Relaxed surfaces of PtTa3 (Pm-3n)

Miller indices refer to the conventional cell with roughly a = 5.2 Å. A slab's termination, or an adsorbate's site, needn't be the most stable one. Unless it was free, the lattice is the bulk crystal's, which may come from another functional.

A (100) slab with Pt3 beyond the crystal's formula (8 Pt and 15 Ta atoms), relaxed in r2SCAN:
23
Lattice="5.1639 0 0 0 5.1639 0 0 0 27.8097" pbc="T T F"
Pt 2.352 2.56 7.687
Ta 1.246 5.142 7.663
Pt 3.828 5.14 7.788
Ta 4.994 2.557 8.553
Ta 2.63 1.262 10.075
Ta 2.629 3.853 10.075
Pt 0.06 5.14 10.128
Ta 0.002 2.557 11.275
Pt 2.594 2.559 12.629
Ta 1.309 5.137 12.609
Ta 3.892 5.138 12.619
Ta 0.038 2.544 13.905
Ta 2.609 1.273 15.201
Ta 2.608 3.854 15.191
Pt 0.023 5.152 15.181
Ta 0.024 2.58 16.535
Pt 2.606 2.522 17.682
Ta 1.32 5.116 17.735
Ta 3.893 5.117 17.735
Ta 0.025 2.752 19.257
Pt 2.606 3.918 20.021
Pt 0.021 0.23 20.123
Ta 2.604 1.336 20.147

A (100) slab with Pt4Ta2 beyond the crystal's formula (12 Pt and 26 Ta atoms), relaxed in r2SCAN:
38
Lattice="5.1639 0 0 0 10.3278 0 0 0 25.2278" pbc="T T F"
Ta 1.256 7.746 7.542
Ta 3.841 7.746 7.648
Pt 5.008 -0.001 7.672
Ta 3.849 2.582 7.663
Pt 5.008 5.165 7.672
Pt 1.274 2.582 7.812
Ta 2.456 0.01 8.543
Ta 2.456 5.153 8.543
Pt 2.531 7.746 10.037
Ta 0.044 1.299 10.084
Ta 0.044 3.865 10.084
Ta 5.142 6.461 10.065
Ta 5.142 9.031 10.065
Pt 2.652 2.582 10.167
Ta 2.565 5.188 11.289
Ta 2.565 10.303 11.289
Pt 0 0 12.614
Ta 1.306 2.582 12.649
Ta 3.887 2.582 12.628
Pt 0 5.164 12.614
Ta 1.277 7.746 12.6
Ta 3.858 7.746 12.578
Ta 2.599 0.024 13.939
Ta 2.599 5.14 13.939
Ta 5.12 6.463 15.144
Pt 2.511 7.746 15.061
Ta 5.12 9.029 15.144
Ta 0.022 1.297 15.163
Pt 2.633 2.582 15.191
Ta 0.022 3.867 15.163
Ta 2.708 5.174 16.685
Ta 2.708 10.317 16.685
Pt 3.89 7.746 17.416
Pt 0.156 0.001 17.556
Ta 1.323 2.582 17.58
Pt 0.156 5.163 17.556
Ta 1.315 7.746 17.565
Ta 3.908 2.582 17.685

A (100) slab with Pt9Ta beyond the crystal's formula (16 Pt and 22 Ta atoms), relaxed in r2SCAN:
38
Lattice="5.1639 0 0 0 10.3278 0 0 0 25.2278" pbc="T T F"
Pt 5.014 5.3 7.662
Ta 3.801 7.746 7.711
Pt 5.014 10.192 7.662
Pt 1.276 7.746 7.763
Pt 1.177 2.582 7.879
Pt 3.829 2.582 7.881
Ta 2.504 0.227 8.536
Ta 2.504 4.937 8.536
Ta 5.104 1.298 10.041
Ta 5.104 3.866 10.041
Ta 0.104 6.446 10.052
Pt 2.7 7.746 10.089
Ta 0.104 9.045 10.052
Pt 2.502 2.582 10.28
Ta 2.568 5.198 11.277
Ta 2.568 10.294 11.277
Pt 0 0 12.614
Ta 3.857 2.582 12.624
Pt 0 5.164 12.614
Ta 1.307 7.746 12.604
Ta 3.897 7.746 12.572
Ta 1.266 2.582 12.656
Ta 2.595 0.034 13.951
Ta 2.595 5.13 13.951
Pt 2.662 7.746 14.948
Pt 2.464 2.582 15.139
Ta 5.06 1.283 15.176
Ta 5.06 3.881 15.176
Ta 0.06 6.462 15.187
Ta 0.06 9.029 15.187
Ta 2.66 5.391 16.692
Ta 2.66 10.1 16.692
Pt 1.335 7.746 17.347
Pt 3.987 7.746 17.349
Ta 1.363 2.582 17.517
Pt 3.888 2.582 17.465
Pt 0.15 0.136 17.566
Pt 0.15 5.028 17.566

A (100) slab with Ta beyond the crystal's formula (5 Pt and 16 Ta atoms), relaxed in r2SCAN:
21
Lattice="5.1639 0 0 0 5.1639 0 0 0 27.8097" pbc="T T F"
Ta 0 2.582 7.577
Pt 2.582 2.582 8.629
Ta 1.267 0 8.801
Ta 3.897 0 8.801
Ta 0 2.582 10.048
Ta 2.582 1.289 11.291
Ta 2.582 3.875 11.291
Pt 0 0 11.364
Ta 0 2.582 12.613
Ta 1.294 0 13.905
Ta 3.87 0 13.905
Pt 2.582 2.582 13.905
Ta 0 2.582 15.197
Pt 0 0 16.446
Ta 2.582 1.289 16.519
Ta 2.582 3.875 16.519
Ta 0 2.582 17.762
Ta 1.267 0 19.008
Ta 3.897 0 19.008
Pt 2.582 2.582 19.181
Ta 0 2.582 20.232

A (100) slab (10 Pt and 30 Ta atoms), relaxed in r2SCAN:
40
Lattice="5.1639 0 0 0 10.3278 0 0 0 27.8097" pbc="T T F"
Ta 2.582 0 7.603
Ta 0 1.246 8.773
Pt 2.582 2.486 8.823
Pt 2.582 7.842 8.823
Ta 0 9.081 8.773
Ta 0 3.849 8.915
Ta 0 6.479 8.915
Ta 2.582 5.164 9.777
Ta 2.582 0 10.088
Pt 0 0 11.344
Ta 1.287 2.611 11.333
Ta 3.877 2.611 11.333
Ta 1.287 7.717 11.333
Ta 3.877 7.717 11.333
Pt 0 5.164 11.376
Ta 2.582 0 12.63
Ta 2.582 5.164 12.557
Ta 0 1.292 13.905
Pt 2.582 2.608 13.905
Ta 0 3.874 13.905
Ta 0 6.454 13.905
Pt 2.582 7.719 13.905
Ta 0 9.036 13.905
Ta 2.582 0 15.18
Ta 2.582 5.164 15.253
Pt 0 5.164 16.434
Pt 0 0 16.466
Ta 1.287 2.611 16.477
Ta 3.877 2.611 16.477
Ta 1.287 7.717 16.477
Ta 3.877 7.717 16.477
Ta 2.582 0 17.721
Ta 2.582 5.164 18.032
Ta 0 3.849 18.894
Ta 0 6.479 18.894
Ta 0 1.246 19.037
Pt 2.582 2.486 18.987
Pt 2.582 7.842 18.987
Ta 0 9.081 19.037
Ta 2.582 0 20.207

A (100) slab with Pt2 beyond the crystal's formula (12 Pt and 30 Ta atoms), relaxed in r2SCAN:
42
Lattice="5.1639 0 0 0 10.3278 0 0 0 30.3917" pbc="T T F"
Pt 0 0 7.852
Ta 2.582 0 8.794
Ta 0 1.294 10.093
Pt 2.582 2.499 10.139
Pt 2.582 7.829 10.139
Ta 0 9.034 10.093
Ta 0 3.867 10.202
Ta 0 6.461 10.202
Ta 2.582 5.164 11.089
Ta 2.582 0 11.313
Pt 0 0 12.628
Ta 1.287 2.611 12.639
Ta 3.877 2.611 12.639
Ta 1.287 7.716 12.639
Ta 3.877 7.716 12.639
Pt 0 5.164 12.66
Ta 2.582 0 13.89
Ta 2.582 5.164 13.857
Ta 0 1.289 15.196
Pt 2.582 2.601 15.196
Ta 0 3.871 15.196
Ta 0 6.456 15.196
Pt 2.582 7.726 15.196
Ta 0 9.038 15.196
Ta 2.582 0 16.502
Ta 2.582 5.164 16.535
Pt 0 5.164 17.732
Pt 0 0 17.763
Ta 1.287 2.611 17.753
Ta 3.877 2.611 17.753
Ta 1.287 7.716 17.753
Ta 3.877 7.716 17.753
Ta 2.582 0 19.079
Ta 2.582 5.164 19.303
Ta 0 3.867 20.19
Ta 0 6.461 20.19
Ta 0 1.294 20.299
Pt 2.582 2.499 20.253
Pt 2.582 7.829 20.253
Ta 0 9.034 20.299
Ta 2.582 0 21.598
Pt 0 0 22.54
